Relaxed structures from a DFT study of Rh(CH2CHCH2)3 adsorbed on Rh(111) precovered with 3.2 CH2CHCH2 per nm²

They can include metastable forms and reference structures, such as a clean host or a free molecule. Learned potentials proposed many of the starting structures, and made any amorphous part.

A slab (C15H25Rh100), relaxed in rev-vdW-DF2 with the first 50 atoms held:
140
Lattice="13.4753 0 0 -6.7377 11.67 0 0 0 25" pbc="T T F"
Rh 0 1.556 6
Rh 2.695 1.556 6
Rh 5.39 1.556 6
Rh 8.085 1.556 6
Rh 10.78 1.556 6
Rh -1.347 3.89 6
Rh 1.348 3.89 6
Rh 4.043 3.89 6
Rh 6.738 3.89 6
Rh 9.433 3.89 6
Rh -2.695 6.224 6
Rh 0 6.224 6
Rh 2.695 6.224 6
Rh 5.39 6.224 6
Rh 8.085 6.224 6
Rh -4.043 8.558 6
Rh -1.347 8.558 6
Rh 1.348 8.558 6
Rh 4.043 8.558 6
Rh 6.738 8.558 6
Rh -5.39 10.892 6
Rh -2.695 10.892 6
Rh 0 10.892 6
Rh 2.695 10.892 6
Rh 5.39 10.892 6
Rh 1.348 0.778 8.2
Rh 4.043 0.778 8.2
Rh 6.738 0.778 8.2
Rh 9.433 0.778 8.2
Rh 12.128 0.778 8.2
Rh 0 3.112 8.2
Rh 2.695 3.112 8.2
Rh 5.39 3.112 8.2
Rh 8.085 3.112 8.2
Rh 10.78 3.112 8.2
Rh -1.347 5.446 8.2
Rh 1.348 5.446 8.2
Rh 4.043 5.446 8.2
Rh 6.738 5.446 8.2
Rh 9.433 5.446 8.2
Rh -2.695 7.78 8.2
Rh 0 7.78 8.2
Rh 2.695 7.78 8.2
Rh 5.39 7.78 8.2
Rh 8.085 7.78 8.2
Rh -4.043 10.114 8.2
Rh -1.347 10.114 8.2
Rh 1.348 10.114 8.2
Rh 4.043 10.114 8.2
Rh 6.738 10.114 8.2
Rh 0.011 0 10.362
Rh 5.395 0.011 10.37
Rh 10.784 0.004 10.386
Rh 1.353 2.345 10.37
Rh 4.05 2.33 10.357
Rh 6.742 2.338 10.386
Rh 9.444 2.334 10.362
Rh 12.116 2.325 10.383
Rh -2.69 4.679 10.37
Rh 0.007 4.664 10.357
Rh 2.699 4.672 10.386
Rh 5.401 4.668 10.362
Rh 8.073 4.659 10.383
Rh -4.036 6.998 10.357
Rh -1.343 7.006 10.386
Rh 1.359 7.002 10.362
Rh 4.03 6.993 10.383
Rh 6.743 7.013 10.37
Rh -5.386 9.34 10.386
Rh -2.684 9.336 10.362
Rh -0.012 9.327 10.383
Rh 2.7 9.347 10.37
Rh 5.397 9.332 10.357
Rh -4.055 11.661 10.383
Rh 1.355 11.666 10.357
Rh 0.02 1.579 12.509
Rh 2.705 1.561 12.51
Rh 8.096 1.562 12.493
Rh -1.337 3.895 12.511
Rh 4.053 3.896 12.493
Rh 9.453 3.913 12.509
Rh 0.011 6.23 12.493
Rh 5.41 6.246 12.509
Rh 8.096 6.228 12.51
Rh -4.032 8.564 12.493
Rh 1.368 8.581 12.509
Rh 4.053 8.563 12.51
Rh -2.675 10.914 12.509
Rh 0.011 10.897 12.51
Rh 5.401 10.898 12.493
Rh 5.412 1.547 12.644
Rh 1.37 3.881 12.645
Rh -2.673 6.215 12.644
Rh 6.76 8.548 12.644
Rh 2.717 10.883 12.644
Rh 10.793 1.573 12.723
Rh 6.751 3.907 12.724
Rh 2.708 6.241 12.723
Rh -1.334 8.575 12.723
Rh -5.377 10.909 12.723
C 9.868 0.983 14.716
C 5.649 1.869 14.714
C 5.823 3.315 14.717
C 1.611 4.207 14.714
C 1.784 5.654 14.717
C -2.436 6.54 14.714
C -2.261 7.987 14.717
C 7 8.868 14.713
C 7.167 10.315 14.716
C 2.957 11.207 14.714
C 11.104 1.68 14.832
C 7.059 4.01 14.833
C 3.021 6.349 14.832
C -1.024 8.681 14.833
C -5.075 11.016 14.833
H 8.951 1.572 14.863
H 4.907 3.905 14.863
H 0.869 6.243 14.864
H -3.177 8.577 14.863
H 6.248 10.901 14.86
H 11.999 1.125 15.131
H 6.516 1.293 15.068
H 7.954 3.454 15.132
H 2.479 3.631 15.067
H 3.917 5.794 15.13
H -1.569 5.964 15.068
H -0.13 8.125 15.131
H 7.87 8.296 15.066
H -4.179 10.464 15.134
H 3.825 10.631 15.067
H 1.642 0.387 15.169
H 4.706 1.519 15.157
H 11.088 2.721 15.169
H 0.67 3.856 15.161
H 7.045 5.051 15.171
H -3.378 6.191 15.158
H 3.006 7.39 15.168
H 6.06 8.513 15.159
H -1.038 9.722 15.169
H 2.016 10.856 15.159

A slab (C15H25Rh100), relaxed in rev-vdW-DF2 with the first 50 atoms held:
140
Lattice="13.4753 0 0 -6.7377 11.67 0 0 0 25" pbc="T T F"
Rh 0 1.556 6
Rh 2.695 1.556 6
Rh 5.39 1.556 6
Rh 8.085 1.556 6
Rh 10.78 1.556 6
Rh -1.347 3.89 6
Rh 1.348 3.89 6
Rh 4.043 3.89 6
Rh 6.738 3.89 6
Rh 9.433 3.89 6
Rh -2.695 6.224 6
Rh 0 6.224 6
Rh 2.695 6.224 6
Rh 5.39 6.224 6
Rh 8.085 6.224 6
Rh -4.043 8.558 6
Rh -1.347 8.558 6
Rh 1.348 8.558 6
Rh 4.043 8.558 6
Rh 6.738 8.558 6
Rh -5.39 10.892 6
Rh -2.695 10.892 6
Rh 0 10.892 6
Rh 2.695 10.892 6
Rh 5.39 10.892 6
Rh 1.348 0.778 8.2
Rh 4.043 0.778 8.2
Rh 6.738 0.778 8.2
Rh 9.433 0.778 8.2
Rh 12.128 0.778 8.2
Rh 0 3.112 8.2
Rh 2.695 3.112 8.2
Rh 5.39 3.112 8.2
Rh 8.085 3.112 8.2
Rh 10.78 3.112 8.2
Rh -1.347 5.446 8.2
Rh 1.348 5.446 8.2
Rh 4.043 5.446 8.2
Rh 6.738 5.446 8.2
Rh 9.433 5.446 8.2
Rh -2.695 7.78 8.2
Rh 0 7.78 8.2
Rh 2.695 7.78 8.2
Rh 5.39 7.78 8.2
Rh 8.085 7.78 8.2
Rh -4.043 10.114 8.2
Rh -1.347 10.114 8.2
Rh 1.348 10.114 8.2
Rh 4.043 10.114 8.2
Rh 6.738 10.114 8.2
Rh 0.009 -0.001 10.361
Rh 5.393 0.01 10.369
Rh 4.047 2.329 10.358
Rh 6.74 2.337 10.384
Rh 9.44 2.332 10.358
Rh 12.121 2.326 10.368
Rh 1.351 2.353 10.382
Rh -2.694 4.677 10.37
Rh 0.008 4.661 10.361
Rh 2.695 4.666 10.384
Rh 5.401 4.666 10.361
Rh 8.072 4.657 10.383
Rh -4.038 6.997 10.358
Rh -1.345 7.004 10.384
Rh 1.355 7.002 10.359
Rh 4.037 6.997 10.371
Rh 6.743 7.012 10.37
Rh -5.388 9.338 10.385
Rh -2.685 9.334 10.363
Rh -0.013 9.324 10.383
Rh 5.396 9.331 10.359
Rh 2.697 9.352 10.385
Rh -4.056 11.662 10.383
Rh 1.354 11.662 10.362
Rh 4.042 11.666 10.386
Rh 8.086 1.548 12.491
Rh 0.001 1.568 12.506
Rh 2.704 1.552 12.511
Rh -1.356 3.875 12.508
Rh 4.053 3.898 12.491
Rh 9.449 3.896 12.513
Rh 0 6.215 12.491
Rh 5.402 6.241 12.509
Rh 8.088 6.222 12.511
Rh 4.049 8.541 12.514
Rh -4.036 8.56 12.492
Rh 1.359 8.556 12.512
Rh -2.677 10.908 12.509
Rh -0.004 10.886 12.508
Rh 5.398 10.896 12.493
Rh 5.399 1.546 12.643
Rh 10.795 1.557 12.644
Rh -2.689 6.21 12.639
Rh 2.712 6.226 12.641
Rh 6.755 8.543 12.645
Rh 1.355 3.884 12.729
Rh 6.751 3.892 12.727
Rh -1.337 8.556 12.731
Rh -5.382 10.904 12.721
Rh 2.703 10.883 12.728
C 9.473 0.289 14.727
C 10.58 1.239 14.716
C 5.56 1.892 14.715
C 5.836 3.325 14.726
C 1.391 4.966 14.726
C 2.494 5.921 14.714
C -2.533 6.541 14.713
C -2.259 7.974 14.727
C 6.995 8.872 14.714
C 7.161 10.319 14.715
C 1.527 3.554 14.832
C 7.127 3.914 14.831
C -0.97 8.568 14.835
C 2.862 10.545 14.832
C -5.079 11.017 14.83
H 8.472 0.711 14.893
H 4.975 3.985 14.894
H 0.389 5.382 14.894
H -3.125 8.628 14.894
H 6.245 10.909 14.859
H 11.531 0.848 15.103
H 6.371 1.26 15.104
H 4.586 1.61 15.138
H 10.342 2.225 15.138
H 2.508 3.14 15.093
H 7.978 3.274 15.09
H 3.447 5.537 15.102
H -1.723 5.907 15.099
H -3.509 6.26 15.13
H 2.251 6.907 15.135
H -0.12 7.928 15.096
H 7.867 8.302 15.067
H 3.838 10.121 15.093
H -4.183 10.464 15.133
H 1.64 0.388 15.167
H 0.675 2.97 15.193
H 7.208 4.944 15.189
H 6.057 8.514 15.161
H -0.894 9.597 15.198
H 2.006 9.966 15.19

A slab (C15H25Rh100), relaxed in rev-vdW-DF2 with the first 50 atoms held:
140
Lattice="13.4753 0 0 -6.7377 11.67 0 0 0 25" pbc="T T F"
Rh 0 1.556 6
Rh 2.695 1.556 6
Rh 5.39 1.556 6
Rh 8.085 1.556 6
Rh 10.78 1.556 6
Rh -1.347 3.89 6
Rh 1.348 3.89 6
Rh 4.043 3.89 6
Rh 6.738 3.89 6
Rh 9.433 3.89 6
Rh -2.695 6.224 6
Rh 0 6.224 6
Rh 2.695 6.224 6
Rh 5.39 6.224 6
Rh 8.085 6.224 6
Rh -4.043 8.558 6
Rh -1.347 8.558 6
Rh 1.348 8.558 6
Rh 4.043 8.558 6
Rh 6.738 8.558 6
Rh -5.39 10.892 6
Rh -2.695 10.892 6
Rh 0 10.892 6
Rh 2.695 10.892 6
Rh 5.39 10.892 6
Rh 1.348 0.778 8.2
Rh 4.043 0.778 8.2
Rh 6.738 0.778 8.2
Rh 9.433 0.778 8.2
Rh 12.128 0.778 8.2
Rh 0 3.112 8.2
Rh 2.695 3.112 8.2
Rh 5.39 3.112 8.2
Rh 8.085 3.112 8.2
Rh 10.78 3.112 8.2
Rh -1.347 5.446 8.2
Rh 1.348 5.446 8.2
Rh 4.043 5.446 8.2
Rh 6.738 5.446 8.2
Rh 9.433 5.446 8.2
Rh -2.695 7.78 8.2
Rh 0 7.78 8.2
Rh 2.695 7.78 8.2
Rh 5.39 7.78 8.2
Rh 8.085 7.78 8.2
Rh -4.043 10.114 8.2
Rh -1.347 10.114 8.2
Rh 1.348 10.114 8.2
Rh 4.043 10.114 8.2
Rh 6.738 10.114 8.2
Rh 0.008 -0.001 10.359
Rh 5.395 0.011 10.369
Rh 10.784 0.004 10.385
Rh 1.35 2.343 10.372
Rh 4.049 2.33 10.357
Rh 6.74 2.338 10.385
Rh 9.443 2.333 10.364
Rh 12.115 2.324 10.385
Rh -2.691 4.678 10.371
Rh 0.005 4.663 10.358
Rh 2.697 4.67 10.386
Rh 5.399 4.669 10.363
Rh 8.072 4.66 10.384
Rh -4.038 6.997 10.359
Rh -1.345 7.004 10.386
Rh 1.357 7.001 10.361
Rh 4.028 6.992 10.382
Rh 6.741 7.021 10.383
Rh -5.389 9.334 10.386
Rh -2.685 9.335 10.36
Rh -0.014 9.326 10.382
Rh 2.698 9.347 10.368
Rh 5.397 9.33 10.361
Rh -4.049 11.664 10.37
Rh 1.353 11.666 10.356
Rh 2.698 1.547 12.512
Rh 0.019 1.564 12.514
Rh 8.094 1.562 12.492
Rh -1.341 3.889 12.512
Rh 4.049 3.891 12.494
Rh 9.452 3.908 12.51
Rh 0.006 6.227 12.494
Rh 5.399 6.237 12.508
Rh 8.097 6.221 12.512
Rh -4.032 8.567 12.493
Rh 1.363 8.578 12.508
Rh 4.039 8.557 12.506
Rh -2.685 10.914 12.507
Rh 0.005 10.895 12.51
Rh 5.393 10.888 12.491
Rh 5.408 1.543 12.643
Rh 1.365 3.873 12.64
Rh -2.676 6.212 12.645
Rh -5.371 10.899 12.64
Rh 2.703 10.883 12.641
Rh 10.794 1.559 12.729
Rh 6.747 3.904 12.722
Rh 2.702 6.235 12.725
Rh -1.338 8.573 12.721
Rh 6.748 8.556 12.73
C 9.869 0.983 14.725
C 5.646 1.861 14.713
C 5.802 3.309 14.713
C 1.577 4.189 14.713
C 1.746 5.635 14.712
C -2.459 6.543 14.715
C -2.284 7.989 14.713
C 6.781 9.654 14.724
C -5.585 10.6 14.715
C 2.86 11.22 14.714
C 11.156 1.58 14.835
C 7.03 4.019 14.833
H 0.828 6.224 14.85
C 2.981 6.332 14.838
C 6.901 8.241 14.835
C -1.045 8.681 14.832
H 9.001 1.636 14.889
H 4.878 3.888 14.852
H -3.197 8.585 14.851
H 5.781 10.081 14.885
H 12.01 0.945 15.098
H 6.522 1.297 15.066
H 7.928 3.473 15.142
H 2.442 3.614 15.073
H 0.632 3.836 15.149
H 3.871 5.774 15.148
H -1.595 5.968 15.079
H 7.876 7.817 15.105
H -0.154 8.123 15.138
H -4.634 10.21 15.104
H 3.672 10.59 15.103
H 1.884 10.938 15.132
H -5.82 11.589 15.13
H 4.708 1.498 15.156
H 11.23 2.611 15.194
H 7.001 5.059 15.17
H -3.404 6.194 15.156
H 2.963 7.373 15.176
H 6.042 7.668 15.196
H -1.06 9.723 15.165

A slab (C15H25Rh100), relaxed in rev-vdW-DF2 with the first 50 atoms held:
140
Lattice="13.4753 0 0 -6.7377 11.67 0 0 0 25" pbc="T T F"
Rh 0 1.556 6
Rh 2.695 1.556 6
Rh 5.39 1.556 6
Rh 8.085 1.556 6
Rh 10.78 1.556 6
Rh -1.347 3.89 6
Rh 1.348 3.89 6
Rh 4.043 3.89 6
Rh 6.738 3.89 6
Rh 9.433 3.89 6
Rh -2.695 6.224 6
Rh 0 6.224 6
Rh 2.695 6.224 6
Rh 5.39 6.224 6
Rh 8.085 6.224 6
Rh -4.043 8.558 6
Rh -1.347 8.558 6
Rh 1.348 8.558 6
Rh 4.043 8.558 6
Rh 6.738 8.558 6
Rh -5.39 10.892 6
Rh -2.695 10.892 6
Rh 0 10.892 6
Rh 2.695 10.892 6
Rh 5.39 10.892 6
Rh 1.348 0.778 8.2
Rh 4.043 0.778 8.2
Rh 6.738 0.778 8.2
Rh 9.433 0.778 8.2
Rh 12.128 0.778 8.2
Rh 0 3.112 8.2
Rh 2.695 3.112 8.2
Rh 5.39 3.112 8.2
Rh 8.085 3.112 8.2
Rh 10.78 3.112 8.2
Rh -1.347 5.446 8.2
Rh 1.348 5.446 8.2
Rh 4.043 5.446 8.2
Rh 6.738 5.446 8.2
Rh 9.433 5.446 8.2
Rh -2.695 7.78 8.2
Rh 0 7.78 8.2
Rh 2.695 7.78 8.2
Rh 5.39 7.78 8.2
Rh 8.085 7.78 8.2
Rh -4.043 10.114 8.2
Rh -1.347 10.114 8.2
Rh 1.348 10.114 8.2
Rh 4.043 10.114 8.2
Rh 6.738 10.114 8.2
Rh 4.042 2.337 10.336
Rh 2.695 9.339 10.349
Rh -0.002 0.004 10.373
Rh 8.079 0.006 10.378
Rh -1.349 2.349 10.371
Rh 1.345 2.344 10.371
Rh 6.746 2.34 10.373
Rh 9.431 2.331 10.359
Rh -2.689 4.667 10.384
Rh -0.006 4.664 10.391
Rh 2.686 4.677 10.379
Rh 5.406 4.663 10.375
Rh 8.079 4.669 10.361
Rh -4.029 6.996 10.367
Rh -1.349 7 10.393
Rh 1.347 6.989 10.371
Rh 4.033 6.995 10.375
Rh 6.734 7.015 10.368
Rh -2.692 9.336 10.382
Rh -0.009 9.327 10.364
Rh 5.396 9.342 10.378
Rh 8.085 9.331 10.363
Rh -4.034 11.654 10.385
Rh -1.352 11.667 10.355
Rh 4.062 11.667 10.38
Rh 10.772 1.545 12.506
Rh 0.005 1.569 12.51
Rh 2.697 1.565 12.506
Rh 5.367 1.563 12.489
Rh 4.053 3.873 12.493
Rh 9.414 3.895 12.481
Rh 5.4 6.235 12.504
Rh 8.071 6.244 12.505
Rh 0.002 6.253 12.505
Rh -4.063 8.542 12.509
Rh 1.35 8.573 12.512
Rh 4.016 8.566 12.505
Rh -5.383 10.91 12.507
Rh 0.011 10.903 12.503
Rh 2.684 10.892 12.516
Rh 8.071 1.544 12.635
Rh -1.362 8.562 12.64
Rh 6.727 8.556 12.639
Rh -1.362 3.872 12.724
Rh 1.383 3.881 12.651
Rh 6.73 3.895 12.729
Rh -2.721 6.211 12.653
Rh 2.708 6.245 12.719
Rh -2.701 10.913 12.715
Rh 5.384 10.899 12.726
C 7.827 1.84 14.706
C 7.609 3.281 14.728
C 1.855 4.214 14.69
C -2.66 5.693 14.703
C 2.002 5.668 14.741
C 6.539 8.898 14.709
C -1.54 8.991 14.7
C 6.299 10.337 14.722
C -1.711 10.437 14.683
C -1.7 3.318 14.777
C 6.344 3.921 14.832
C -1.56 4.733 14.752
C 3.244 6.357 14.794
C 5.018 10.948 14.833
H -0.802 11.044 14.811
C -2.971 11.084 14.825
H 10.781 2.887 14.947
H 2.778 3.667 14.938
H 8.494 3.901 14.912
H -6.3 10.982 14.881
H -0.59 5.146 15.034
H 9.836 5.29 14.995
H 4.155 5.79 15.008
H 1.105 6.256 14.977
H 3.738 0.461 15.14
H 6.97 1.249 15.056
H 5.468 3.311 15.084
H 3.254 7.392 15.149
H 5.699 8.289 15.075
H -2.425 8.464 15.076
H 7.5 8.587 15.141
H 4.158 10.321 15.095
H 11.694 0.309 15.189
H 8.769 1.506 15.163
H -0.876 2.708 15.158
H 0.999 3.807 15.243
H 6.313 4.95 15.201
H -2.447 6.626 15.232
H -0.603 8.638 15.152
H -3.826 10.482 15.153

A slab (C24H40Rh101), relaxed in rev-vdW-DF2 with the first 50 atoms held:
165
Lattice="13.4753 0 0 -6.7377 11.67 0 0 0 27.5" pbc="T T F"
Rh 0 1.556 6
Rh 2.695 1.556 6
Rh 5.39 1.556 6
Rh 8.085 1.556 6
Rh 10.78 1.556 6
Rh -1.347 3.89 6
Rh 1.348 3.89 6
Rh 4.043 3.89 6
Rh 6.738 3.89 6
Rh 9.433 3.89 6
Rh -2.695 6.224 6
Rh 0 6.224 6
Rh 2.695 6.224 6
Rh 5.39 6.224 6
Rh 8.085 6.224 6
Rh -4.043 8.558 6
Rh -1.347 8.558 6
Rh 1.348 8.558 6
Rh 4.043 8.558 6
Rh 6.738 8.558 6
Rh -5.39 10.892 6
Rh -2.695 10.892 6
Rh 0 10.892 6
Rh 2.695 10.892 6
Rh 5.39 10.892 6
Rh 1.348 0.778 8.2
Rh 4.043 0.778 8.2
Rh 6.738 0.778 8.2
Rh 9.433 0.778 8.2
Rh 12.128 0.778 8.2
Rh 0 3.112 8.2
Rh 2.695 3.112 8.2
Rh 5.39 3.112 8.2
Rh 8.085 3.112 8.2
Rh 10.78 3.112 8.2
Rh -1.347 5.446 8.2
Rh 1.348 5.446 8.2
Rh 4.043 5.446 8.2
Rh 6.738 5.446 8.2
Rh 9.433 5.446 8.2
Rh -2.695 7.78 8.2
Rh 0 7.78 8.2
Rh 2.695 7.78 8.2
Rh 5.39 7.78 8.2
Rh 8.085 7.78 8.2
Rh -4.043 10.114 8.2
Rh -1.347 10.114 8.2
Rh 1.348 10.114 8.2
Rh 4.043 10.114 8.2
Rh 6.738 10.114 8.2
Rh 10.785 0.011 10.349
Rh -0.004 9.327 10.348
Rh 5.396 9.327 10.349
Rh 5.371 -0.001 10.357
Rh 8.078 0.002 10.354
Rh -1.351 2.345 10.386
Rh 1.363 2.337 10.379
Rh 4.035 2.338 10.376
Rh 6.734 2.332 10.387
Rh 9.431 2.333 10.381
Rh -0.007 4.672 10.376
Rh 2.707 4.675 10.351
Rh 5.397 4.674 10.375
Rh 8.075 4.666 10.387
Rh 10.778 4.667 10.375
Rh -1.349 6.986 10.392
Rh 1.339 6.994 10.382
Rh 4.055 7.013 10.375
Rh 6.742 6.996 10.4
Rh 9.428 6.997 10.38
Rh -5.379 9.323 10.391
Rh -2.704 9.335 10.389
Rh 2.71 9.345 10.396
Rh -6.722 11.667 10.354
Rh -4.051 11.666 10.407
Rh 5.387 1.539 12.483
Rh -0.007 1.562 12.497
Rh 1.375 3.896 12.497
Rh 9.428 3.868 12.511
Rh 2.695 6.267 12.501
Rh 6.734 8.542 12.546
Rh -1.316 8.58 12.514
Rh 1.355 8.569 12.522
Rh -0.021 10.869 12.499
Rh 2.677 10.901 12.538
Rh 5.374 10.933 12.454
Rh 8.057 1.536 12.612
Rh 10.792 1.557 12.619
Rh 6.723 3.849 12.628
Rh -1.342 3.895 12.628
Rh 4.047 3.91 12.603
Rh -2.723 6.225 12.597
Rh 5.346 6.233 12.599
Rh 8.08 6.17 12.605
Rh -4.006 8.558 12.611
Rh -5.461 10.855 12.633
Rh -2.711 10.894 12.634
Rh 2.67 1.557 12.728
Rh 0.024 6.235 12.729
Rh 4.075 8.601 12.684
H 2.676 11.064 14.54
C 6.088 3.713 14.646
C 4.768 4.349 14.6
C 4.763 5.812 14.602
C 8.73 5.918 14.611
C -3.474 6.64 14.595
C -3.523 8.101 14.624
C 6.372 9.04 14.579
C 4.897 9.053 14.623
C 7.129 10.304 14.567
C 3.575 1.064 14.713
C 10.67 1.234 14.704
C -0.927 4.099 14.694
H 1.182 4.636 14.74
C 0.167 5.067 14.668
C -2.831 11.313 14.698
C 9.418 0.495 14.79
C 8.173 1.239 14.768
C 2.266 1.609 14.832
C 0.084 6.477 14.849
H 7.214 0.724 14.915
H 4.412 1.748 14.881
H 8.823 4.861 14.906
H 3.798 6.262 14.884
H -2.586 8.581 14.942
H 4.482 10.024 14.937
H 6.527 11.181 14.858
H 11.563 0.69 15.039
H 6.085 2.678 15.004
H -0.62 3.103 15.041
H 1.436 0.954 15.105
H 10.614 2.236 15.146
H 3.926 3.841 15.099
H -2.62 6.152 15.086
H 5.602 6.29 15.134
H 7.899 6.408 15.145
H 6.858 8.193 15.083
H -5.414 10.268 15.144
H -3.588 10.654 15.133
H -1.83 11.088 15.085
H 8.225 2.256 15.169
H 2.161 2.637 15.189
H 6.863 4.3 15.162
H -1.852 4.433 15.181
H -0.838 6.928 15.224
H 0.991 7.007 15.151
H 4.461 8.239 15.216
H -4.391 8.528 15.152
H 0.185 10.207 15.165
H 2.341 9.095 15.451
C 0.565 10.056 16.188
C 1.813 9.428 16.35
Rh 1.89 11.605 16.854
H -0.916 11.331 17.152
H 2.09 8.941 17.288
C -0.039 10.697 17.309
H 9.436 2.618 17.432
H 10.775 1.352 17.594
C 9.721 1.608 17.735
H 0.03 10.241 18.3
C 8.955 0.911 18.697
H 3.574 10.868 18.753
C 2.532 11.195 18.835
H 8.066 1.347 19.158
H 1.903 10.561 19.465

A slab (C24H40Rh101), relaxed in rev-vdW-DF2 with the first 50 atoms held:
165
Lattice="13.4753 0 0 -6.7377 11.67 0 0 0 27.5" pbc="T T F"
Rh 0 1.556 6
Rh 2.695 1.556 6
Rh 5.39 1.556 6
Rh 8.085 1.556 6
Rh 10.78 1.556 6
Rh -1.347 3.89 6
Rh 1.348 3.89 6
Rh 4.043 3.89 6
Rh 6.738 3.89 6
Rh 9.433 3.89 6
Rh -2.695 6.224 6
Rh 0 6.224 6
Rh 2.695 6.224 6
Rh 5.39 6.224 6
Rh 8.085 6.224 6
Rh -4.043 8.558 6
Rh -1.347 8.558 6
Rh 1.348 8.558 6
Rh 4.043 8.558 6
Rh 6.738 8.558 6
Rh -5.39 10.892 6
Rh -2.695 10.892 6
Rh 0 10.892 6
Rh 2.695 10.892 6
Rh 5.39 10.892 6
Rh 1.348 0.778 8.2
Rh 4.043 0.778 8.2
Rh 6.738 0.778 8.2
Rh 9.433 0.778 8.2
Rh 12.128 0.778 8.2
Rh 0 3.112 8.2
Rh 2.695 3.112 8.2
Rh 5.39 3.112 8.2
Rh 8.085 3.112 8.2
Rh 10.78 3.112 8.2
Rh -1.347 5.446 8.2
Rh 1.348 5.446 8.2
Rh 4.043 5.446 8.2
Rh 6.738 5.446 8.2
Rh 9.433 5.446 8.2
Rh -2.695 7.78 8.2
Rh 0 7.78 8.2
Rh 2.695 7.78 8.2
Rh 5.39 7.78 8.2
Rh 8.085 7.78 8.2
Rh -4.043 10.114 8.2
Rh -1.347 10.114 8.2
Rh 1.348 10.114 8.2
Rh 4.043 10.114 8.2
Rh 6.738 10.114 8.2
Rh 1.345 11.666 10.342
Rh 4.047 11.662 10.348
Rh 2.689 0.008 10.373
Rh 5.388 0.007 10.354
Rh -1.337 2.326 10.365
Rh 1.353 2.324 10.371
Rh 4.027 2.339 10.399
Rh 9.437 2.338 10.351
Rh 6.729 2.35 10.372
Rh -2.691 4.672 10.36
Rh 0.012 4.67 10.361
Rh 2.709 4.669 10.369
Rh 5.396 4.666 10.379
Rh 8.075 4.672 10.37
Rh -4.026 7.006 10.414
Rh -1.349 6.993 10.376
Rh 1.339 7.001 10.385
Rh 4.039 7.006 10.354
Rh 6.742 7.01 10.364
Rh -2.702 9.325 10.379
Rh 0.009 9.315 10.386
Rh 2.692 9.321 10.38
Rh 5.391 9.321 10.39
Rh 8.085 9.328 10.369
Rh -6.733 11.664 10.367
Rh 5.405 1.535 12.509
Rh 8.092 1.546 12.511
Rh 10.772 1.547 12.541
Rh -1.34 3.853 12.479
Rh 1.364 3.9 12.497
Rh 9.433 3.871 12.494
Rh 2.685 6.205 12.495
Rh 8.077 6.221 12.504
Rh 5.393 6.255 12.497
Rh -1.348 8.576 12.51
Rh -5.399 10.904 12.505
Rh -2.664 10.905 12.504
Rh 0.002 10.908 12.517
Rh 2.688 10.918 12.5
Rh 5.368 10.903 12.51
Rh -0.003 1.543 12.632
Rh 4.063 3.937 12.646
Rh -0.016 6.184 12.617
Rh 4.035 8.569 12.623
Rh 6.728 8.555 12.625
Rh 2.706 1.554 12.736
Rh 6.76 3.89 12.724
Rh -2.699 6.199 12.727
Rh -4.027 8.586 12.687
Rh 1.339 8.572 12.72
C -5.294 9.384 14.64
C 0.373 1.585 14.708
C 1.758 2.043 14.725
C 5.872 3.567 14.739
C 4.563 4.215 14.683
C -0.431 5.824 14.662
C 2.27 8.058 14.712
C 3.656 8.504 14.695
C 6.947 8.651 14.726
H -5.387 10.486 14.671
C 2.904 1.209 14.837
H 11.12 1.611 14.792
C 7.106 4.27 14.803
C -2.946 5.566 14.762
C -1.778 6.375 14.752
C -3.992 8.83 14.801
C 1.132 8.905 14.82
H 1.895 3.121 14.888
H 10.676 4.488 14.887
H -0.379 4.743 14.872
H 4.597 5.291 14.92
H 2.126 6.981 14.873
H 5.892 2.493 14.967
H 7.088 5.343 15.028
H 2.769 0.159 15.109
H 0.203 0.576 15.109
H -0.336 2.305 15.135
H -1.861 7.423 15.055
H 7.016 7.639 15.147
H 4.362 7.777 15.116
H 6.091 9.22 15.097
H -3.182 9.517 15.076
H 3.825 9.518 15.08
H 1.277 9.962 15.062
H 3.839 1.634 15.208
H 7.992 3.742 15.162
H 9.594 5.942 15.182
H 0.329 6.37 15.233
H 0.19 8.492 15.189
H 9.791 2.789 15.344
H 3.772 3.715 15.255
H -3.941 7.856 15.29
H 2.937 11.355 15.343
C 10.204 1.782 15.381
C 9.375 0.676 15.698
H 5.218 10.796 16.401
C 8.34 0.801 16.655
H 7.774 1.73 16.74
H 1.072 11.573 16.981
H -1.291 3.167 17.184
H 9.674 3.853 17.248
C 5.047 11.235 17.387
Rh 10.339 1.218 17.532
H 3.166 10.176 17.679
H 5.947 11.573 17.905
C -1.501 2.62 18.106
C 9.615 3.232 18.145
C 3.899 10.857 18.125
H -0.626 2.224 18.625
H 8.676 3.298 18.698
C 10.798 2.89 18.839
C 3.581 11.555 19.317
H 2.637 11.345 19.823
H 10.747 2.632 19.899
H 11.127 0.243 19.96
